Relaxed structures from a DFT study of one Bi atom on free-standing monolayer 1H-MoS2 with two neighbouring empty S columns

They can include metastable forms and reference structures, such as a clean host or a free molecule. Learned potentials proposed many of the starting structures, and made any amorphous part.

A slab (BiMo27S50, net moment 1 μB), relaxed in r2SCAN+rVV10:
78
Lattice="14.2758 8.2421 0 -14.2758 8.2421 0 0 0 17" pbc="T T F"
S -2.337 4.044 6.64
S 0.733 4.018 6.635
S -5.551 4.118 6.615
S 3.936 4.088 6.578
S 7.145 4.13 6.57
S -3.969 6.85 6.598
S -0.796 6.838 6.608
S -7.19 6.869 6.604
S 2.374 6.851 6.589
S 5.566 6.882 6.584
S 8.805 6.909 6.602
S -8.772 9.596 6.584
S -5.559 9.608 6.574
S -2.363 9.622 6.577
S 0.804 9.62 6.588
S 3.957 9.644 6.597
S 7.165 9.634 6.605
S 10.445 9.628 6.637
S -3.931 12.385 6.569
S 5.506 12.392 6.622
S -0.719 12.452 6.582
S 2.307 12.464 6.615
S -2.168 15.221 6.629
S -10.486 6.903 6.655
S -12.11 9.475 6.651
Mo 3.915 2.259 8.136
Mo 2.366 5.009 8.144
Mo 5.546 5.031 8.123
Mo -5.572 7.781 8.141
Mo -2.381 7.788 8.145
Mo 0.793 7.781 8.145
Mo 3.965 7.791 8.138
Mo 7.171 7.791 8.143
Mo -7.153 10.532 8.122
Mo -3.958 10.542 8.121
Mo -0.772 10.554 8.13
Mo -5.522 13.292 8.122
Mo -2.33 13.301 8.124
Mo 0.685 2.234 8.216
Mo -2.262 2.263 8.22
Mo -7.16 5.044 8.164
Mo -3.958 5.021 8.166
Mo -0.793 5.007 8.189
Mo -12.096 7.718 8.236
Mo -8.789 7.793 8.162
Mo 10.416 7.806 8.175
Mo 5.549 10.543 8.158
Mo 8.761 10.531 8.164
Mo 2.357 10.563 8.152
Mo 3.895 13.315 8.184
Mo 0.761 13.439 8.165
Mo -0.554 15.828 8.213
S 2.314 1.336 9.746
S -5.558 4.119 9.713
S -2.369 4.083 9.748
S 0.79 4.087 9.737
S 3.957 4.101 9.678
S 7.146 4.128 9.669
S -10.433 6.896 9.748
S -7.173 6.883 9.706
S -3.974 6.874 9.701
S -0.796 6.878 9.71
S 2.383 6.857 9.692
S 5.562 6.865 9.682
S 8.776 6.873 9.69
S -8.752 9.633 9.684
S -5.558 9.628 9.677
S -2.372 9.639 9.683
S 0.788 9.622 9.694
S 3.952 9.628 9.701
S 7.155 9.615 9.706
S 10.396 9.616 9.735
S -3.94 12.374 9.673
S -0.75 12.424 9.692
S 2.29 12.44 9.722
S 5.52 12.376 9.716
S -2.225 15.082 9.736
Bi -0.649 1.062 10.431

A slab (BiMo27S50, net moment 1 μB), relaxed in r2SCAN+rVV10:
78
Lattice="14.2758 8.2421 0 -14.2758 8.2421 0 0 0 17" pbc="T T F"
S -2.328 4.006 6.615
S -5.543 4.127 6.588
S 3.924 4.087 6.585
S -3.946 6.845 6.598
S -0.791 6.813 6.622
S 2.353 6.821 6.604
S -10.431 6.866 6.636
S -7.156 6.871 6.589
S 5.541 6.864 6.574
S 8.76 6.886 6.569
S 12.098 6.995 6.63
S -8.769 9.605 6.579
S -5.534 9.62 6.585
S -2.351 9.629 6.605
S 0.791 9.616 6.615
S 3.947 9.62 6.598
S 7.151 9.625 6.577
S 10.424 9.634 6.582
S -7.128 12.363 6.571
S -3.89 12.412 6.603
S 2.333 12.436 6.64
S 5.523 12.374 6.608
S -0.716 12.472 6.638
S 2.148 1.257 6.652
S 0.734 3.949 6.655
Mo 3.912 2.259 8.137
Mo -7.141 5.037 8.145
Mo 5.544 5.021 8.122
Mo 8.749 5.054 8.123
Mo -8.755 7.785 8.145
Mo -5.547 7.779 8.138
Mo 3.952 7.766 8.141
Mo 7.15 7.784 8.121
Mo 10.354 7.815 8.125
Mo -7.147 10.528 8.123
Mo 5.553 10.527 8.145
Mo 8.753 10.537 8.13
Mo -3.944 10.555 8.143
Mo 0.635 2.149 8.237
Mo -2.257 2.181 8.166
Mo -3.95 5 8.152
Mo -0.798 4.956 8.184
Mo 2.354 4.974 8.162
Mo -11.999 7.716 8.218
Mo -2.371 7.774 8.158
Mo 0.788 7.76 8.164
Mo 13.431 8.088 8.214
Mo 2.369 10.544 8.166
Mo -0.775 10.562 8.164
Mo 3.939 13.292 8.19
Mo -2.308 13.359 8.176
Mo 0.828 13.391 8.221
S 2.312 1.335 9.748
S -2.358 4.004 9.723
S 0.754 4 9.749
S -5.549 4.112 9.695
S 3.965 4.086 9.685
S -3.962 6.849 9.701
S -0.798 6.833 9.716
S 2.374 6.829 9.706
S -10.341 6.881 9.738
S -7.146 6.876 9.692
S 5.559 6.855 9.676
S 8.746 6.884 9.673
S 11.948 7.015 9.737
S -8.746 9.617 9.679
S -5.55 9.625 9.682
S -2.372 9.629 9.706
S 0.788 9.61 9.713
S 3.966 9.603 9.701
S 7.161 9.609 9.683
S 10.384 9.621 9.692
S -7.128 12.365 9.67
S -3.936 12.404 9.69
S -0.751 12.435 9.736
S 2.351 12.389 9.748
S 5.558 12.354 9.71
Bi 0.597 15.386 10.431
